Relaxed crystal structures

MgNi21In6N7 (R-3), relaxed in r2SCAN:
{"group": "R-3", "cell": {"a": 14.335, "c": 6.624}, "sites": [["Mg", "3a", 0, 0, 0], ["In", "18f", 0.2373, 0.1897, 0.3323], ["N", "3b", 0, 0, 0.5], ["N", "18f", 0.2371, 0.1897, 0.8338], ["Ni", "9e", 0.5, 0, 0], ["Ni", "18f", 0.0238, 0.1188, 0.333], ["Ni", "18f", 0.2623, 0.3094, 0.6659], ["Ni", "18f", 0.7854, 0.9284, -0.0002]]}

Fe3Ni3In2N2 (R-3m), relaxed in r2SCAN:
{"group": "R-3m", "cell": {"a": 5.478, "c": 13.501}, "sites": [["In", "3a", 0, 0, 0], ["In", "3b", 0, 0, 0.5], ["N", "6c", 0, 0, 0.2494], ["Fe", "9e", 0.5, 0, 0], ["Ni", "9d", 0.5, 0, 0.5]]}

Ni5ZnIn2N2 (I4/mmm), relaxed in revTPSS:
{"group": "I4/mmm", "cell": {"a": 5.466, "c": 7.853}, "sites": [["Zn", "2a", 0, 0, 0], ["Ni", "2b", 0, 0, 0.5], ["In", "4c", 0, 0.5, 0], ["N", "4e", 0, 0, 0.2615], ["Ni", "8f", 0.25, 0.25, 0.25]]}

MnNi2InN (P-3m1), relaxed in r2SCAN:
{"group": "P-3m1", "cell": {"a": 5.53, "c": 6.747}, "sites": [["In", "1a", 0, 0, 0], ["In", "2d", "1/3", "2/3", 0.6515], ["N", "1b", 0, 0, 0.5], ["N", "2d", "1/3", "2/3", 0.1731], ["Mn", "3e", 0.5, 0, 0], ["Ni", "6i", 0.1634, 0.8366, 0.3366]]}

Ni7In2GaN2 (Amm2), relaxed in revTPSS:
{"group": "Amm2", "cell": {"a": 3.748, "b": 3.813, "c": 19.146}, "sites": [["Ni", "2a", 0, 0, 0], ["In", "2b", 0.5, 0, 0.5012], ["N", "2a", 0, 0, 0.0998], ["N", "2a", 0, 0, 0.8988], ["Ni", "2b", 0.5, 0, 0.103], ["Ni", "2b", 0.5, 0, 0.8995], ["Ni", "2a", 0, 0, 0.6062], ["Ni", "2a", 0, 0, 0.3996], ["Ni", "2a", 0, 0, 0.199], ["Ni", "2a", 0, 0, 0.7968], ["Ga", "2b", 0.5, 0, 0.6944], ["In", "2b", 0.5, 0, 0.3003]]}

MgNi8In3N2 (P2/m), relaxed in revTPSS:
{"group": "P2/m", "cell": {"a": 7.713, "b": 7.478, "c": 6.179, "beta": 108.03}, "sites": [["Mg", "2m", 0.3337, 0, 0.3203], ["In", "2m", 0.8258, 0, 0.3252], ["In", "2n", 0.3292, 0.5, 0.319], ["In", "2n", 0.8303, 0.5, 0.318], ["N", "2i", 0, 0.2479, 0], ["N", "2j", 0.5, 0.2486, 0], ["Ni", "4o", 0.081, 0.25, 0.3261], ["Ni", "4o", 0.5822, 0.2541, 0.3252], ["Ni", "4o", 0.2497, 0.2488, 0.0004], ["Ni", "1a", 0, 0, 0], ["Ni", "1b", 0, 0.5, 0], ["Ni", "1d", 0.5, 0, 0], ["Ni", "1e", 0.5, 0.5, 0]]}

Ni8In3GaN2 (P21/m), relaxed in r2SCAN:
{"group": "P2_1/m", "cell": {"a": 7.694, "b": 7.429, "c": 6.248, "beta": 107.99}, "sites": [["Ga", "2e", 0.3288, 0.25, 0.3119], ["In", "2e", 0.8306, 0.25, 0.3184], ["In", "2e", 0.3373, 0.75, 0.3267], ["In", "2e", 0.8252, 0.75, 0.3278], ["N", "2a", 0, 0, 0], ["N", "2b", 0.5, 0, 0], ["Ni", "4f", 0.0938, 0.0093, 0.3238], ["Ni", "4f", 0.5711, 0.0092, 0.3239], ["Ni", "4f", 0.2518, 0.0055, 0.0063], ["Ni", "2e", 0.0014, 0.25, -0.0035], ["Ni", "2e", 0.4984, 0.25, 0]]}

MgNi14In4SbN4 (P21/m), relaxed in revTPSS:
{"group": "P2_1/m", "cell": {"a": 7.669, "b": 7.569, "c": 9.953, "beta": 100.8}, "sites": [["Mg", "2e", 0.3483, 0.25, 0.3842], ["Sb", "2e", 0.8437, 0.75, 0.3969], ["In", "2e", 0.8405, 0.25, 0.383], ["In", "2e", 0.3518, 0.75, 0.3957], ["In", "2e", 0.2498, 0.25, 0.0024], ["In", "2e", 0.7504, 0.25, -0.0023], ["N", "4f", 0.0501, 0.001, 0.1976], ["N", "4f", 0.5468, 0.0011, 0.1972], ["Ni", "2a", 0, 0, 0], ["Ni", "2b", 0.5, 0, 0], ["Ni", "4f", 0.298, -0.003, 0.1971], ["Ni", "4f", 0.797, -0.001, 0.1921], ["Ni", "2e", 0.0489, 0.25, 0.1987], ["Ni", "2e", 0.5469, 0.25, 0.1934], ["Ni", "2e", 0.0461, 0.75, 0.2029], ["Ni", "2e", 0.5507, 0.75, 0.1998], ["Ni", "4f", 0.0926, -0.0021, 0.3949], ["Ni", "4f", 0.599, 0.0014, 0.3947]]}

MgNi28In8Ga3N8 (Pm), relaxed in revTPSS:
{"group": "Pm", "cell": {"a": 7.63, "b": 7.506, "c": 9.785, "beta": 101.2}, "sites": [["Ni", "2c", 0, 0.2502, 0], ["Ni", "2c", 0.5001, 0.2505, -0.0004], ["In", "1a", 0.2514, 0, 0.0013], ["In", "1a", 0.7493, 0, 0.0008], ["In", "1b", 0.2504, 0.5, -0.0001], ["In", "1b", 0.7504, 0.5, 0.0024], ["N", "2c", 0.0499, 0.2501, 0.1992], ["N", "2c", 0.5502, 0.2498, 0.1995], ["Ni", "2c", 0.3018, 0.2561, 0.2058], ["Ni", "2c", 0.8026, 0.2497, 0.2101], ["Ni", "1a", 0.046, 0, 0.2016], ["Ni", "1a", 0.555, 0, 0.2043], ["Ni", "1b", 0.0509, 0.5, 0.2043], ["Ni", "1b", 0.5518, 0.5, 0.2059], ["Ni", "2c", 0.0913, 0.2572, 0.3974], ["Ni", "2c", 0.6078, 0.2542, 0.3977], ["In", "1a", 0.3428, 0, 0.3944], ["Ga", "1a", 0.8548, 0, 0.3925], ["Ga", "1b", 0.3472, 0.5, 0.3891], ["Ga", "1b", 0.8473, 0.5, 0.3878], ["N", "2c", 0.9509, 0.2494, 0.7977], ["N", "2c", 0.4487, 0.2493, 0.7971], ["Ni", "2c", 0.2001, 0.25, 0.7987], ["Ni", "2c", 0.7002, 0.2503, 0.799], ["Ni", "1a", 0.9507, 0, 0.8024], ["Ni", "1a", 0.4501, 0, 0.7982], ["Ni", "1b", 0.9495, 0.5, 0.8014], ["Ni", "1b", 0.4518, 0.5, 0.8004], ["Ni", "2c", 0.8995, 0.251, 0.5964], ["Ni", "2c", 0.3999, 0.2553, 0.596], ["Mg", "1a", 0.1465, 0, 0.6064], ["In", "1a", 0.6564, 0, 0.6039], ["In", "1b", 0.1498, 0.5, 0.6024], ["In", "1b", 0.6521, 0.5, 0.6017]]}

MgNi26Pd2In8Ga3N8 (Pm), relaxed in r2SCAN:
{"group": "Pm", "cell": {"a": 7.658, "b": 7.531, "c": 10.021, "beta": 100.84}, "sites": [["Ni", "2c", 0, 0.2501, 0], ["Ni", "2c", 0.5039, 0.2505, 0.0051], ["In", "1a", 0.2523, 0, 0.0011], ["In", "1a", 0.7505, 0, -0.0009], ["In", "1b", 0.2517, 0.5, -0.0003], ["In", "1b", 0.751, 0.5, 0], ["N", "2c", 0.0493, 0.25, 0.1961], ["N", "2c", 0.5515, 0.2498, 0.2019], ["Ni", "2c", 0.3008, 0.2565, 0.2016], ["Ni", "2c", 0.799, 0.2517, 0.1922], ["Ni", "1a", 0.0501, 0, 0.2002], ["Ni", "1a", 0.5508, 0, 0.2056], ["Ni", "1b", 0.0579, 0.5, 0.2058], ["Ni", "1b", 0.5458, 0.5, 0.2133], ["Ni", "2c", 0.0618, 0.2523, 0.3892], ["Ni", "2c", 0.6425, 0.2476, 0.3932], ["In", "1a", 0.3409, 0, 0.385], ["Ga", "1a", 0.8564, 0, 0.3912], ["Ga", "1b", 0.3407, 0.5, 0.3804], ["Ga", "1b", 0.846, 0.5, 0.376], ["N", "2c", 0.9537, 0.249, 0.8023], ["N", "2c", 0.4538, 0.2497, 0.8116], ["Ni", "2c", 0.2049, 0.2499, 0.8014], ["Ni", "2c", 0.6992, 0.2504, 0.8008], ["Ni", "1a", 0.9546, 0, 0.8048], ["Ni", "1a", 0.4522, 0, 0.8023], ["Ni", "1b", 0.9525, 0.5, 0.8051], ["Ni", "1b", 0.4536, 0.5, 0.804], ["Ni", "2c", 0.905, 0.2446, 0.6087], ["Pd", "2c", 0.3928, 0.264, 0.5713], ["Mg", "1a", 0.1487, 0, 0.6051], ["In", "1a", 0.6581, 0, 0.6043], ["In", "1b", 0.1355, 0.5, 0.5996], ["In", "1b", 0.6664, 0.5, 0.5987]]}
